KTl2SeH (P4/mmm)

KTl2SeH was modelled from K3TeH (Pm-3m; itself a randomly generated crystal) by replacing 66.7% of the K by Cs in an ordered pattern, then replacing Te by Se, then replacing Cs by Tl.

PBEsol: plane-wave DFT (GPAW), gave the structure
PET-OMAD-S: machine-learned potential, relaxed for itself

Computing times, on virtual CPUs of a shared server
Method | k-points | One run
PBEsol (GPAW) | 7×7×8 | 78 s on 2 CPUs
r2SCAN (VASP) | 7×7×8 | not given
PET-OMAD-S | n/a | under 1 s on 1 CPU
One run is the wall time to compute the 5-atom cell from scratch, at fixed geometry with those k-points, plus any analysis of its bands, orbitals and charges, which differs between methods.

A machine-learned potential finds that this structure, once disturbed, distorts and gains at least 70 meV per atom. The density of states is a broadened average over interpolated bands, and can be 20% or more from the value at the Fermi level itself.

The crystal is tetragonal (P4/mmm). Its primitive cell in POSCAR format:
KTl2SeH
1.0
4.862 0 0
0 4.862 0
0 0 5.0431
H Tl K Se
1 2 1 1
Direct
0 0 0
0 0.5 0
0.5 0 0
0 0 0.5
0.5 0.5 0.5

At 0 K, PET-OMAD-S finds it unstable, with imaginary vibration at the zone centre (down to 553i cm⁻¹).

Formation energy (eV/atom): PBEsol gives −0.232, PET-OMAD-S gives −0.249
Volume per atom (Å³): PBEsol gives 23.84, PET-OMAD-S gives 23.97
Bulk modulus (GPa): PET-OMAD-S gives 28
Density of states at E_F (states/eV per atom): PBEsol gives 0.12

It has no band gap in PBEsol, and the states at the Fermi level are mainly Tl p and Se p. Local-orbital PBE+D3 in the program CP2K disagrees on the volume per atom, giving 25.88 Å³.